Relaxed surfaces of Hf3GeN2 (P63/mmc)

Miller indices refer to the conventional cell with roughly a = 3.2 Å, c = 19.1 Å. A slab's termination, or an adsorbate's site, needn't be the most stable one. Unless it was free, the lattice is the bulk crystal's, which may come from another functional.

A (0001) slab (2 Ge, 6 Hf and 4 N atoms), relaxed in r2SCAN+rVV10 with the first 5 atoms held:
12
Lattice="3.173 0 0 -1.5865 2.7479 0 0 0 31.8633" pbc="T T F"
Hf 0 0 12.247
N 1.586 0.916 13.528
Hf 0 1.832 14.868
Ge 0 0 16.995
Hf 0 1.832 19.121
Ge 0 0 7.359
Hf 1.586 0.916 9.645
N 0 1.832 10.961
N 1.586 0.916 20.464
Hf 0 0 21.773
N 0 1.832 23.021
Hf 1.586 0.916 24.363

A (10-14) slab (10 Ge, 30 Hf and 20 N atoms), relaxed in r2SCAN+rVV10:
60
Lattice="3.173 0 0 0 21.9413 0 0 0 26.4009" pbc="T T F"
N 1.586 8.943 7.722
Ge 0 1.555 8.007
Hf 0 4.232 7.968
Ge 0 12.584 8.139
N 0 19.531 8.304
Hf 1.586 6.994 8.372
Hf 1.586 21.061 8.422
Hf 0 9.811 8.612
N 0 16.378 8.583
Hf 1.586 17.999 8.61
Hf 1.586 14.808 8.742
N 1.586 4.764 9.359
N 0 7.541 9.828
Hf 1.586 2.661 10.302
N 1.586 18.039 10.729
Hf 0 19.664 10.692
Hf 0 5.435 10.758
Ge 1.586 10.956 10.766
Ge 1.586 0.052 10.87
N 1.586 14.895 10.94
Hf 0 16.463 10.878
Hf 0 13.241 11.045
Hf 1.586 8.169 11.252
N 0 3.426 11.761
N 1.586 6.116 12.217
Hf 0 1.361 12.728
Hf 1.586 18.25 12.972
Ge 0 9.554 13.11
N 0 16.628 13.101
Hf 1.586 4.088 13.2
Hf 1.586 15.059 13.2
N 0 13.489 13.3
Ge 0 20.563 13.291
Hf 1.586 11.867 13.429
Hf 0 6.815 13.673
N 1.586 2.06 14.184
N 0 4.75 14.64
Hf 1.586 0.007 15.149
Hf 0 16.876 15.356
Ge 1.586 8.124 15.531
Hf 0 13.655 15.523
N 1.586 15.222 15.46
Hf 0 2.741 15.643
Ge 1.586 19.161 15.635
Hf 0 10.454 15.709
N 1.586 12.078 15.672
Hf 1.586 5.515 16.099
N 0 0.635 16.572
N 1.586 3.412 17.042
Hf 1.586 15.309 17.659
Hf 1.586 12.118 17.791
N 0 13.74 17.818
Hf 0 20.306 17.789
Hf 1.586 1.182 18.029
Hf 1.586 9.056 17.979
N 0 10.587 18.097
Ge 0 17.534 18.262
Hf 0 3.944 18.433
Ge 0 6.621 18.394
N 1.586 21.175 18.679

A (20-23) slab (16 Ge, 48 Hf and 32 N atoms), relaxed in r2SCAN+rVV10 with the first 51 atoms held:
96
Lattice="3.173 0 0 1.5865 38.8638 0 0 0 29.0945" pbc="T T F"
Hf 3.173 15.608 11.755
Hf 1.586 37.698 11.864
Hf 1.586 20.925 11.972
Ge 1.586 13.335 12.199
Hf 1.586 30.592 12.196
N 3.173 9.753 12.359
Hf 3.173 27.836 12.535
N 3.173 36.252 12.487
N 3.173 19.42 12.583
N 1.586 7.056 12.711
Ge 3.173 3.474 12.871
Hf 1.586 25.081 12.874
Hf 1.586 34.748 13.098
Hf 1.586 17.975 13.206
Hf 1.586 1.201 13.315
Hf 1.586 10.869 13.539
Ge 3.173 32.476 13.542
N 1.586 28.894 13.702
N 3.173 16.529 13.83
Hf 3.173 8.113 13.878
N 1.586 38.561 13.926
N 3.173 26.196 14.054
Hf 1.586 5.357 14.217
Ge 1.586 22.614 14.213
Hf 1.586 15.025 14.441
Hf 3.173 37.115 14.549
Hf 3.173 20.342 14.657
Ge 3.173 12.752 14.885
Hf 3.173 30.009 14.881
N 1.586 9.17 15.044
Hf 1.586 27.254 15.22
N 1.586 35.67 15.172
N 1.586 18.838 15.268
N 3.173 6.473 15.396
Ge 1.586 2.891 15.556
Hf 3.173 24.498 15.559
Hf 3.173 34.165 15.783
Hf 3.173 17.392 15.892
Hf 3.173 0.619 16
Hf 3.173 10.286 16.224
Ge 1.586 31.893 16.227
N 3.173 28.311 16.387
N 1.586 15.946 16.515
Hf 1.586 7.53 16.563
N 3.173 37.978 16.611
N 1.586 25.614 16.739
Hf 3.173 4.775 16.902
Ge 3.173 22.031 16.899
Hf 3.173 14.442 17.126
Hf 1.586 36.532 17.234
Hf 1.586 19.759 17.343
Ge 3.173 4.627 7.654
Hf 1.586 26.29 7.689
Hf 1.586 2.349 8.107
Ge 1.586 23.75 8.382
N 3.173 0.853 8.462
N 3.173 27.407 8.678
Hf 1.586 6.503 9.015
Hf 3.173 38.362 9.236
Hf 3.173 21.508 9.445
N 1.586 36.847 9.743
N 1.586 20.001 9.797
Hf 1.586 28.345 9.921
N 3.173 7.705 9.974
Ge 1.586 4.056 10.217
Hf 3.173 25.568 10.195
Hf 3.173 35.402 10.442
Hf 3.173 18.637 10.592
Hf 3.173 1.777 10.659
Ge 1.586 33.063 10.655
N 3.173 29.487 11.041
N 1.586 17.089 11.081
N 1.586 0.258 11.219
Hf 1.586 8.623 11.247
N 1.586 26.784 11.355
Ge 3.173 23.211 11.51
Hf 3.173 5.938 11.565
Ge 1.586 12.159 17.584
Hf 1.586 29.536 17.552
N 3.173 8.595 17.738
Hf 3.173 26.764 17.838
N 3.173 18.278 18.015
N 3.173 35.142 17.981
N 1.586 5.832 18.098
Hf 1.586 33.62 18.311
Hf 1.586 16.73 18.506
Hf 1.586 9.801 18.908
N 1.586 27.703 19.078
Hf 3.173 7.044 19.182
N 3.173 15.367 19.3
Ge 3.173 31.368 19.347
Hf 1.586 13.863 19.653
Hf 3.173 28.833 20.056
N 1.586 7.962 20.421
Ge 3.173 11.627 20.714
Hf 3.173 9.094 21.416

A (10-18) slab (12 Ge, 36 Hf and 24 N atoms), relaxed in r2SCAN+rVV10:
72
Lattice="3.173 0 0 0 29.0492 0 0 0 25.5534" pbc="T T F"
Hf 0 9.472 7.684
Hf 0 2.193 7.828
N 1.586 10.999 7.924
Ge 0 5.131 8.087
Ge 0 19.909 8.087
N 0 0.198 8.291
Hf 0 12.524 8.472
Hf 0 27.052 8.489
N 1.586 14.099 8.603
N 0 24.857 8.745
Hf 0 22.766 8.791
Hf 0 15.518 9.096
Hf 1.586 7.239 9.209
Ge 1.586 17.923 9.511
Hf 1.586 0.349 9.731
N 0 8.851 9.71
Ge 1.586 3.189 9.934
N 1.586 27.197 10.017
Hf 1.586 10.365 10.167
Hf 1.586 25.006 10.243
N 1.586 22.759 10.339
Hf 1.586 20.525 10.433
N 0 11.925 10.528
Hf 1.586 13.483 10.914
Hf 0 5.189 11.067
N 1.586 6.732 11.49
Hf 0 27.307 11.635
Ge 0 15.64 11.712
Hf 0 8.245 11.843
Ge 0 1.064 11.888
Hf 0 22.854 11.943
N 0 25.084 11.858
Hf 0 18.313 12.032
N 0 20.595 12.022
N 1.586 9.772 12.318
Hf 0 11.343 12.68
Hf 1.586 3.087 12.873
N 0 4.659 13.235
N 1.586 22.885 13.531
Hf 1.586 25.167 13.522
Hf 1.586 20.626 13.61
Hf 1.586 6.185 13.71
Ge 1.586 13.366 13.665
N 1.586 18.395 13.695
Ge 1.586 27.84 13.842
Hf 1.586 16.173 13.918
N 0 7.698 14.063
Hf 1.586 9.241 14.486
Hf 0 0.947 14.64
N 1.586 2.505 15.026
Hf 0 22.954 15.12
N 0 20.721 15.214
Hf 0 18.474 15.311
Hf 0 4.066 15.386
N 0 16.282 15.537
Ge 0 11.241 15.62
N 1.586 5.58 15.843
Hf 0 14.081 15.822
Ge 0 25.557 16.042
Hf 0 7.191 16.344
Hf 1.586 27.962 16.458
N 1.586 18.623 16.809
Hf 1.586 20.714 16.762
N 0 0.331 16.951
Hf 1.586 1.907 17.081
Hf 1.586 16.428 17.064
N 1.586 14.233 17.263
Ge 1.586 9.299 17.466
Ge 1.586 23.571 17.467
N 0 3.432 17.63
Hf 1.586 12.237 17.725
Hf 1.586 4.959 17.87

A (10-16) slab (10 Ge, 30 Hf and 20 N atoms), relaxed in r2SCAN+rVV10:
60
Lattice="3.173 0 0 0 25.1483 0 0 0 25.3962" pbc="T T F"
Ge 0 10.879 7.337
Hf 0 7.89 7.557
N 0 5.904 8.181
Hf 1.586 13.089 8.273
N 0 14.676 8.361
Hf 0 3.653 8.635
Hf 1.586 16.281 8.683
N 0 17.862 8.652
Hf 1.586 19.364 9.024
Ge 0 21.905 9.088
N 0 1.526 9.216
Hf 1.586 6.154 9.569
Ge 1.586 8.974 9.58
Hf 0 24.594 9.615
N 1.586 4.024 10.135
Hf 0 11.175 10.262
N 1.586 12.799 10.456
Hf 0 14.347 10.637
Hf 1.586 1.896 10.684
N 1.586 15.946 10.778
Hf 0 17.557 11.006
N 1.586 24.761 11.077
Hf 1.586 22.496 11.536
Ge 1.586 19.804 11.607
Hf 0 4.355 11.716
Ge 0 7.18 11.66
N 0 2.163 12.27
Hf 1.586 9.37 12.384
N 0 10.971 12.521
Hf 1.586 12.538 12.698
Hf 0 25.112 12.698
N 0 14.104 12.875
Hf 1.586 15.706 13.012
N 0 22.912 13.126
Ge 0 17.896 13.736
Hf 0 20.721 13.68
Ge 1.586 5.272 13.789
Hf 1.586 2.58 13.86
N 1.586 0.315 14.319
Hf 0 7.519 14.39
N 1.586 9.129 14.618
Hf 1.586 23.18 14.712
Hf 0 10.729 14.76
N 1.586 12.276 14.94
Hf 0 13.901 15.134
N 1.586 21.052 15.261
Hf 0 0.482 15.781
Ge 1.586 16.102 15.816
Hf 1.586 18.921 15.827
N 0 23.55 16.18
Ge 0 3.171 16.308
Hf 1.586 5.711 16.372
N 0 7.214 16.744
Hf 1.586 8.795 16.713
Hf 0 21.423 16.761
N 0 10.4 17.035
Hf 1.586 11.987 17.123
N 0 19.171 17.215
Hf 0 17.185 17.839
Ge 0 14.197 18.06

A (1 0 -1 11) slab (16 Ge, 48 Hf and 32 N atoms), relaxed in r2SCAN+rVV10 with the first 38 atoms held:
96
Lattice="3.173 0 0 1.5865 35.6966 0 0 0 26.4774" pbc="T T F"
N 1.586 9.799 11.045
N 3.173 32.5 11.021
Hf 1.586 12.031 11.154
N 1.586 14.264 11.264
N 1.586 27.26 11.288
Hf 1.586 16.528 11.425
Ge 3.173 2.526 11.52
Hf 1.586 33.989 11.668
Hf 3.173 28.716 11.885
Hf 1.586 23.444 12.102
Hf 3.173 5.208 12.346
Ge 1.586 19.21 12.251
N 3.173 7.472 12.507
N 1.586 30.173 12.482
Hf 3.173 9.705 12.616
N 3.173 11.937 12.726
N 3.173 24.933 12.75
Hf 3.173 14.201 12.887
Ge 1.586 0.199 12.982
Hf 3.173 31.662 13.13
Hf 1.586 26.39 13.347
Hf 3.173 21.117 13.564
Ge 3.173 16.884 13.713
Hf 1.586 2.881 13.808
N 3.173 27.846 13.944
N 1.586 5.145 13.968
Hf 1.586 7.378 14.078
N 1.586 9.61 14.188
N 1.586 22.606 14.212
Hf 1.586 11.875 14.348
Ge 1.586 33.569 14.444
Hf 1.586 29.335 14.592
Hf 3.173 24.063 14.809
Hf 1.586 18.79 15.026
Ge 1.586 14.557 15.174
Hf 3.173 0.554 15.27
N 3.173 2.819 15.43
N 1.586 25.52 15.406
Hf 3.173 0.182 7.749
Ge 3.173 26.082 7.857
Hf 3.173 30.388 7.852
Hf 1.586 12.348 8.017
N 1.586 1.673 8.12
N 1.586 14.436 8.226
Hf 1.586 16.76 8.309
N 1.586 31.88 8.359
Ge 3.173 7.131 8.542
N 1.586 18.921 8.487
Hf 1.586 20.98 8.477
Hf 3.173 2.943 8.905
Hf 3.173 33.338 8.938
Ge 1.586 23.876 9.083
Hf 1.586 28.07 9.145
Hf 3.173 9.874 9.368
N 3.173 12.168 9.584
N 1.586 34.815 9.607
Hf 3.173 14.404 9.671
Ge 1.586 5.135 9.781
N 3.173 16.617 9.811
N 3.173 29.593 9.829
Hf 3.173 18.846 9.975
Hf 1.586 0.592 10.248
Hf 1.586 31.038 10.466
Ge 3.173 21.602 10.701
Hf 3.173 25.753 10.664
Hf 1.586 7.585 10.933
Hf 3.173 5.041 15.576
N 3.173 7.226 15.696
N 3.173 20.269 15.662
Hf 3.173 9.44 15.757
Hf 3.173 27.019 16.029
Ge 3.173 31.174 15.987
Hf 1.586 21.752 16.239
Hf 3.173 16.533 16.633
Hf 3.173 33.922 16.718
N 1.586 0.445 16.88
N 3.173 23.186 16.864
Hf 1.586 2.653 17.021
Ge 3.173 11.78 16.964
N 1.586 4.882 17.134
N 1.586 17.962 17.191
Hf 1.586 7.175 17.353
Hf 3.173 19.441 17.619
Hf 1.586 24.692 17.552
Ge 1.586 28.897 17.607
Hf 1.586 13.958 17.768
N 3.173 15.12 18.149
Ge 1.586 9.869 18.169
Hf 1.586 31.781 18.213
N 1.586 33.839 18.199
Hf 3.173 0.309 18.388
N 1.586 20.862 18.376
N 3.173 2.613 18.475
Hf 3.173 4.694 18.699
Hf 3.173 22.338 18.833
Ge 3.173 26.693 18.83

A (1 0 -1 12) slab (16 Ge, 48 Hf and 32 N atoms), relaxed in r2SCAN+rVV10 with the first 36 atoms held:
96
Lattice="3.173 0 0 0 38.0515 0 0 0 25.9706" pbc="T T F"
N 0 15.188 10.961
Hf 1.586 31.163 11.171
N 1.586 33.42 11.419
Ge 0 7.108 11.614
Hf 0 11.344 11.628
Hf 1.586 16.621 11.614
Hf 0 21.897 11.6
Ge 0 26.133 11.614
Hf 1.586 35.646 11.614
N 1.586 37.873 11.809
Hf 1.586 2.078 12.057
N 1.586 12.807 12.333
N 0 18.053 12.267
Hf 0 28.782 12.542
N 0 31.039 12.79
Ge 1.586 4.726 12.985
Hf 1.586 8.963 13
Hf 0 14.239 12.985
Hf 1.586 19.516 12.971
Ge 1.586 23.752 12.985
Hf 0 33.265 12.985
N 0 35.492 13.181
Hf 0 37.748 13.428
N 1.586 15.672 13.638
N 0 10.425 13.704
Hf 1.586 26.401 13.914
N 1.586 28.657 14.161
Hf 0 17.135 14.342
Ge 0 2.345 14.357
Hf 0 6.581 14.371
Hf 1.586 11.858 14.357
Ge 0 21.371 14.357
Hf 1.586 30.884 14.357
N 1.586 33.11 14.552
Hf 1.586 35.367 14.8
N 0 13.291 15.009
Ge 1.586 14.132 7.49
Hf 0 4.913 7.622
Hf 1.586 18.487 7.657
N 0 7.008 7.922
Hf 0 9.1 7.917
N 0 19.947 8.167
Hf 1.586 36.092 8.5
Ge 0 11.924 8.64
N 1.586 25.627 8.599
N 1.586 0.132 8.764
Hf 0 16.088 8.846
Ge 0 30.903 8.754
Hf 1.586 2.328 8.87
Hf 1.586 21.333 8.975
Hf 0 26.773 9.016
N 1.586 4.646 9.106
Hf 1.586 6.864 9.363
N 0 22.789 9.474
N 1.586 17.566 9.594
Hf 0 33.55 9.757
Ge 1.586 28.92 9.863
N 0 35.85 10.048
Hf 1.586 24.193 10.089
Ge 1.586 9.579 10.159
Hf 0 0.018 10.255
Hf 1.586 13.717 10.288
Hf 0 18.978 10.269
N 0 2.231 10.428
Hf 0 4.438 10.667
N 1.586 20.446 10.897
N 1.586 8.026 15.094
Hf 0 24.031 15.283
N 0 26.239 15.523
Hf 1.586 4.234 15.707
Hf 0 9.475 15.685
Hf 1.586 14.738 15.669
Ge 1.586 18.996 15.732
Hf 0 28.457 15.723
N 0 30.684 15.923
Ge 1.586 37.753 16.017
Hf 0 32.978 16.213
N 0 5.678 16.409
N 1.586 10.894 16.376
N 1.586 23.903 16.725
Hf 1.586 21.783 16.881
Hf 0 1.854 16.96
Hf 1.586 26.091 17.022
Hf 1.586 7.126 17.138
Hf 0 12.381 17.114
N 1.586 28.348 17.194
Ge 0 35.698 17.183
Ge 0 16.334 17.362
Hf 1.586 30.424 17.477
N 1.586 3.09 17.798
N 0 8.56 17.763
N 0 21.101 17.944
Hf 0 19.103 17.972
Hf 0 4.557 18.232
Hf 1.586 10.031 18.325
Ge 1.586 14.292 18.537

A (1 0 -1 10) slab (14 Ge, 42 Hf and 28 N atoms), relaxed in r2SCAN+rVV10 with the first 28 atoms held:
84
Lattice="3.173 0 0 0 33.4019 0 0 0 25.5614" pbc="T T F"
Hf 1.586 14.581 11.145
N 1.586 21.32 11.23
Ge 1.586 10.358 11.479
Ge 0 27.059 11.479
N 0 16.096 11.727
Hf 0 22.836 11.812
Hf 0 29.775 12.187
N 0 32.044 12.248
Hf 0 0.877 12.26
N 0 3.112 12.272
Hf 0 5.381 12.333
Hf 1.586 17.578 12.26
Hf 0 12.32 12.707
N 0 19.059 12.793
Ge 0 8.097 13.041
Ge 1.586 24.798 13.041
N 1.586 13.836 13.289
Hf 1.586 20.575 13.375
Hf 1.586 27.514 13.749
N 1.586 0.851 13.834
Hf 0 15.317 13.822
N 1.586 29.783 13.81
Hf 1.586 32.018 13.822
Hf 1.586 3.121 13.895
Hf 1.586 10.06 14.27
N 1.586 16.799 14.355
Ge 1.586 5.837 14.603
Ge 0 22.537 14.603
Hf 1.586 3.367 7.532
Hf 1.586 11.956 7.591
N 1.586 5.45 7.676
Hf 1.586 7.734 7.657
N 1.586 9.908 7.747
Hf 0 24.566 7.813
N 1.586 26.074 8.122
Ge 1.586 14.833 8.174
Hf 1.586 19.063 8.17
Ge 0 31.544 8.288
N 0 20.583 8.604
Hf 0 27.378 8.852
Hf 0 0.916 8.997
N 0 3.222 9.107
Hf 0 5.462 9.132
Hf 1.586 22.064 9.116
N 0 7.675 9.172
Hf 0 9.902 9.222
Hf 0 16.774 9.518
Ge 1.586 29.615 9.619
N 0 23.575 9.714
Ge 0 12.678 9.818
N 1.586 18.356 10.162
Hf 1.586 25.08 10.284
N 1.586 0.951 10.639
Hf 1.586 3.15 10.668
N 1.586 5.401 10.746
Hf 1.586 32.121 10.651
Hf 1.586 7.641 10.793
Hf 0 19.831 10.751
N 0 11.569 14.838
Hf 0 18.323 14.909
Hf 1.586 13.076 15.344
Hf 0 25.264 15.31
Hf 0 0.734 15.408
N 0 27.475 15.366
Hf 0 29.674 15.388
N 0 31.919 15.434
N 0 14.535 15.916
Hf 0 7.876 15.976
Ge 1.586 20.255 16.399
N 1.586 9.326 16.471
Hf 1.586 16.08 16.541
Ge 0 3.099 16.561
Hf 0 10.826 16.83
Hf 1.586 23.159 16.842
N 1.586 25.219 16.783
Hf 1.586 27.408 16.896
N 1.586 29.686 16.875
Hf 1.586 31.777 17
Hf 1.586 5.345 17.206
N 0 6.518 17.545
N 1.586 12.281 17.522
Ge 0 18.135 17.733
Ge 1.586 1.152 17.81
Hf 0 13.776 17.912

A (1 0 -1 12) slab (16 Ge, 48 Hf and 32 N atoms), relaxed in r2SCAN+rVV10 with the first 40 atoms held:
96
Lattice="3.173 0 0 0 38.0515 0 0 0 26.0369" pbc="T T F"
Hf 0 9.501 10.961
Ge 1.586 19.014 10.961
Hf 1.586 23.25 10.976
Hf 0 28.527 10.961
Ge 1.586 38.04 10.961
N 0 11.727 11.157
Hf 0 13.984 11.404
N 1.586 29.959 11.614
N 0 24.713 11.68
Hf 1.586 2.637 11.89
N 1.586 4.893 12.137
Hf 1.586 7.12 12.333
Ge 0 16.633 12.333
Hf 0 20.869 12.347
Hf 1.586 26.145 12.333
Hf 0 31.422 12.319
Ge 0 35.658 12.333
N 1.586 9.346 12.528
Hf 1.586 11.603 12.776
N 0 27.578 12.985
N 1.586 22.331 13.052
Hf 0 0.255 13.261
N 0 2.512 13.509
Hf 0 4.738 13.704
Ge 1.586 14.251 13.704
Hf 1.586 18.487 13.718
Hf 0 23.764 13.704
Hf 1.586 29.041 13.69
Ge 1.586 33.277 13.704
N 0 6.965 13.9
Hf 0 9.221 14.147
N 0 19.95 14.423
N 1.586 25.197 14.357
Hf 1.586 35.926 14.633
N 1.586 0.131 14.88
Hf 1.586 2.357 15.075
Ge 0 11.87 15.075
Hf 1.586 21.383 15.075
Hf 0 26.66 15.061
Ge 0 30.896 15.075
Hf 0 9.963 7.827
N 0 37.599 7.984
N 0 12.035 8.126
Ge 1.586 4.781 8.16
Ge 1.586 23.693 8.178
Hf 0 14.339 8.292
Hf 1.586 27.968 8.347
Hf 1.586 0.697 8.385
Hf 0 33.337 8.397
N 0 16.499 8.569
Hf 0 18.56 8.682
N 0 29.437 8.908
N 1.586 34.754 8.873
Hf 1.586 7.449 9.071
Ge 0 2.834 9.283
N 1.586 9.716 9.393
Ge 0 21.417 9.365
Hf 0 36.157 9.482
Hf 1.586 11.939 9.573
Hf 0 25.608 9.556
Hf 1.586 30.869 9.565
N 1.586 14.137 9.793
Hf 1.586 16.347 10.042
N 1.586 27.097 10.299
N 0 32.33 10.272
Hf 0 5.124 10.582
N 0 7.333 10.728
Hf 1.586 33.771 10.974
Hf 0 16.138 15.063
N 1.586 4.525 15.309
Hf 1.586 6.734 15.455
N 0 22.813 15.737
N 1.586 17.58 15.764
Hf 0 33.563 15.995
N 0 35.773 16.244
Hf 0 19.041 16.472
Hf 1.586 24.302 16.481
Hf 0 37.971 16.464
N 0 2.142 16.643
Hf 1.586 13.753 16.555
Ge 1.586 28.492 16.672
Ge 1.586 9.024 16.754
Hf 0 4.409 16.966
N 1.586 20.472 17.128
N 0 15.156 17.164
Hf 1.586 31.349 17.355
N 1.586 33.41 17.468
Hf 1.586 16.573 17.64
Hf 0 11.161 17.652
Hf 0 21.942 17.69
Hf 1.586 35.57 17.745
Ge 0 7.077 17.877
Ge 0 26.217 17.859
N 1.586 37.875 17.911
N 1.586 12.311 18.053
Hf 1.586 1.895 18.21

A (1 0 -1 10) slab (14 Ge, 42 Hf and 28 N atoms), relaxed in r2SCAN+rVV10 with the first 30 atoms held:
84
Lattice="3.173 0 0 0 33.4019 0 0 0 26.0821" pbc="T T F"
Hf 1.586 14.581 11.145
N 1.586 21.32 11.23
Ge 1.586 10.358 11.479
Ge 0 27.059 11.479
N 0 16.096 11.727
Hf 0 22.836 11.812
Hf 0 29.775 12.187
N 0 32.044 12.248
Hf 0 0.877 12.26
N 0 3.112 12.272
Hf 0 5.381 12.333
Hf 1.586 17.578 12.26
Hf 0 12.32 12.707
N 0 19.059 12.793
Ge 0 8.097 13.041
Ge 1.586 24.798 13.041
N 1.586 13.836 13.289
Hf 1.586 20.575 13.375
Hf 1.586 27.514 13.749
N 1.586 0.851 13.834
Hf 0 15.317 13.822
N 1.586 29.783 13.81
Hf 1.586 32.018 13.822
Hf 1.586 3.121 13.895
Hf 1.586 10.06 14.27
N 1.586 16.799 14.355
Ge 1.586 5.837 14.603
Ge 0 22.537 14.603
N 0 11.575 14.852
Hf 0 18.314 14.937
Hf 1.586 3.188 7.602
N 1.586 5.182 7.684
Hf 0 24.558 7.814
N 1.586 26.064 8.118
Hf 1.586 19.076 8.169
Ge 1.586 14.771 8.32
Ge 0 31.477 8.316
N 0 20.587 8.599
Hf 0 27.37 8.843
Hf 0 5.589 8.941
Hf 0 0.836 9.023
N 0 3.209 9.138
Hf 1.586 22.07 9.112
N 0 7.726 9.341
Hf 0 9.773 9.262
Hf 0 16.8 9.539
Ge 1.586 29.586 9.643
Ge 0 12.657 9.662
N 0 23.578 9.718
N 1.586 18.364 10.166
Hf 1.586 25.079 10.287
N 1.586 0.939 10.666
Hf 1.586 3.172 10.683
N 1.586 5.421 10.685
Hf 0 19.838 10.749
Hf 1.586 32.09 10.671
Hf 1.586 7.638 10.814
Hf 1.586 13.076 15.344
Hf 0 25.235 15.308
N 0 27.503 15.311
Hf 0 0.749 15.41
Hf 0 29.754 15.402
N 0 31.939 15.439
N 0 14.531 15.917
Hf 0 7.871 15.989
Ge 1.586 20.201 16.385
Ge 0 3.147 16.496
N 1.586 9.324 16.478
Hf 1.586 16.067 16.54
Hf 0 10.821 16.835
Hf 1.586 22.975 16.891
N 1.586 25.236 16.895
Hf 1.586 27.439 16.899
N 1.586 29.666 16.964
Hf 1.586 31.951 17.103
Hf 1.586 5.343 17.229
N 1.586 12.277 17.522
N 0 6.523 17.557
Ge 1.586 1.292 17.793
Ge 0 18.077 17.777
Hf 0 13.768 17.913
Hf 0 25.281 18.379
N 0 27.428 18.393
Hf 0 29.55 18.517

A (10-19) slab (14 Ge, 42 Hf and 28 N atoms), relaxed in r2SCAN+rVV10 with the first 33 atoms held:
84
Lattice="3.173 0 0 1.5865 31.1805 0 0 0 26.2963" pbc="T T F"
Hf 3.173 10.285 11.113
Hf 3.173 17.234 11.139
N 3.173 8.015 11.165
Hf 3.173 5.783 11.265
Hf 3.173 1.28 11.418
N 3.173 3.55 11.365
Hf 1.586 25.512 11.392
N 1.586 18.777 11.644
Ge 3.173 13.033 11.684
Hf 3.173 20.283 12.102
Ge 3.173 27.533 12.521
N 1.586 21.789 12.56
N 1.586 5.836 12.839
Hf 1.586 8.105 12.786
Hf 1.586 15.054 12.813
Hf 1.586 3.603 12.939
N 1.586 1.37 13.039
Hf 3.173 23.332 13.065
Hf 3.173 30.281 13.091
N 3.173 16.597 13.318
Ge 1.586 10.853 13.357
Hf 1.586 18.104 13.776
N 3.173 19.61 14.234
Ge 1.586 25.354 14.194
N 3.173 3.657 14.512
Hf 3.173 5.926 14.46
Hf 3.173 12.875 14.486
Hf 3.173 1.424 14.612
Hf 1.586 21.153 14.739
N 1.586 30.371 14.713
Hf 1.586 28.102 14.765
Ge 3.173 8.674 15.031
N 1.586 14.418 14.991
Ge 3.173 3.035 7.408
Hf 3.173 14.461 7.733
Hf 3.173 21.609 7.936
Hf 3.173 10.225 7.976
N 3.173 12.42 7.977
N 3.173 28.891 7.969
Hf 3.173 5.843 8.096
N 3.173 7.955 8.104
Ge 3.173 17.362 8.165
N 1.586 23.13 8.262
Hf 1.586 30.077 8.255
Ge 1.586 1.174 8.741
Hf 3.173 24.62 8.876
N 1.586 26.137 9.164
Hf 1.586 12.463 9.442
Hf 1.586 19.375 9.401
N 1.586 10.243 9.494
Hf 1.586 8.039 9.573
Hf 3.173 27.612 9.601
N 1.586 5.804 9.656
Hf 1.586 3.587 9.789
Ge 1.586 15.257 9.927
N 3.173 20.959 9.967
Hf 1.586 22.44 10.468
N 3.173 23.973 10.898
Ge 1.586 29.745 10.887
Hf 3.173 15.932 15.401
N 1.586 17.429 15.911
Ge 3.173 23.125 15.969
Hf 1.586 3.671 16.099
Hf 1.586 10.72 16.11
N 1.586 1.442 16.224
Hf 3.173 30.369 16.312
Hf 3.173 25.935 16.434
N 3.173 28.164 16.387
Hf 3.173 19.03 16.472
N 3.173 12.249 16.614
Ge 1.586 6.228 17.007
Hf 1.586 13.787 17.147
N 3.173 15.293 17.576
Hf 3.173 8.499 17.667
Ge 1.586 21.044 17.719
Hf 3.173 1.393 17.79
N 1.586 30.469 17.772
Hf 1.586 16.831 17.946
N 1.586 25.991 17.911
Hf 1.586 28.168 17.899
Hf 1.586 23.951 18.154
N 1.586 9.837 18.33
Ge 3.173 4.277 18.443
Hf 3.173 11.359 18.558

A (10-17) slab (12 Ge, 36 Hf and 24 N atoms), relaxed in r2SCAN+rVV10 with the first 27 atoms held:
72
Lattice="3.173 0 0 1.5865 27.0296 0 0 0 26.3267" pbc="T T F"
Hf 3.173 6.133 11.105
N 3.173 21.567 11.093
Hf 1.586 23.119 11.361
Hf 1.586 13.075 11.617
N 3.173 24.67 11.629
Ge 1.586 15.872 11.844
Hf 1.586 26.264 11.939
N 1.586 10.829 11.951
Hf 1.586 8.626 12.326
N 1.586 6.423 12.702
Hf 3.173 18.018 12.713
Ge 1.586 1.38 12.809
Hf 1.586 4.177 13.035
N 1.586 19.612 13.024
Hf 3.173 21.163 13.292
Hf 3.173 11.119 13.548
N 1.586 22.715 13.559
Ge 3.173 13.917 13.774
N 3.173 8.874 13.881
Hf 3.173 24.308 13.87
Hf 3.173 6.671 14.257
N 3.173 4.467 14.633
Hf 1.586 16.063 14.644
Ge 1.586 26.454 14.739
Hf 3.173 2.222 14.966
N 3.173 17.656 14.954
Hf 1.586 19.208 15.222
Hf 3.173 0.344 7.745
N 1.586 1.892 7.812
Hf 1.586 16.855 7.753
Ge 1.586 19.797 7.823
N 1.586 14.847 8.242
Hf 3.173 3.304 8.313
Hf 1.586 12.625 8.517
Ge 1.586 5.721 8.559
N 1.586 10.422 8.909
Hf 3.173 21.928 8.922
N 1.586 23.513 9.119
Hf 1.586 8.309 9.218
Hf 3.173 25.052 9.387
Hf 3.173 15.03 9.673
N 1.586 26.661 9.759
Ge 3.173 17.832 9.86
N 3.173 12.836 10.015
Hf 1.586 1.216 10.096
Hf 3.173 10.658 10.36
N 3.173 8.392 10.734
Hf 1.586 19.947 10.784
Ge 3.173 3.418 10.92
N 3.173 20.756 15.51
Hf 1.586 9.217 15.586
Ge 1.586 11.998 15.59
Hf 1.586 22.363 15.808
N 1.586 6.902 15.869
Hf 1.586 4.583 16.206
N 1.586 2.421 16.571
Hf 3.173 14.185 16.703
Ge 3.173 24.476 16.704
Hf 1.586 0.242 16.916
N 1.586 15.706 16.952
Hf 3.173 17.261 17.055
Hf 3.173 6.901 17.354
N 1.586 18.798 17.49
N 3.173 4.821 17.681
Hf 3.173 20.354 17.671
Hf 3.173 2.641 18.076
Ge 3.173 9.392 18.155
Hf 1.586 11.746 18.222
N 3.173 0.399 18.334
N 3.173 12.976 18.373
Ge 1.586 22.476 18.766
Hf 1.586 25.416 18.815
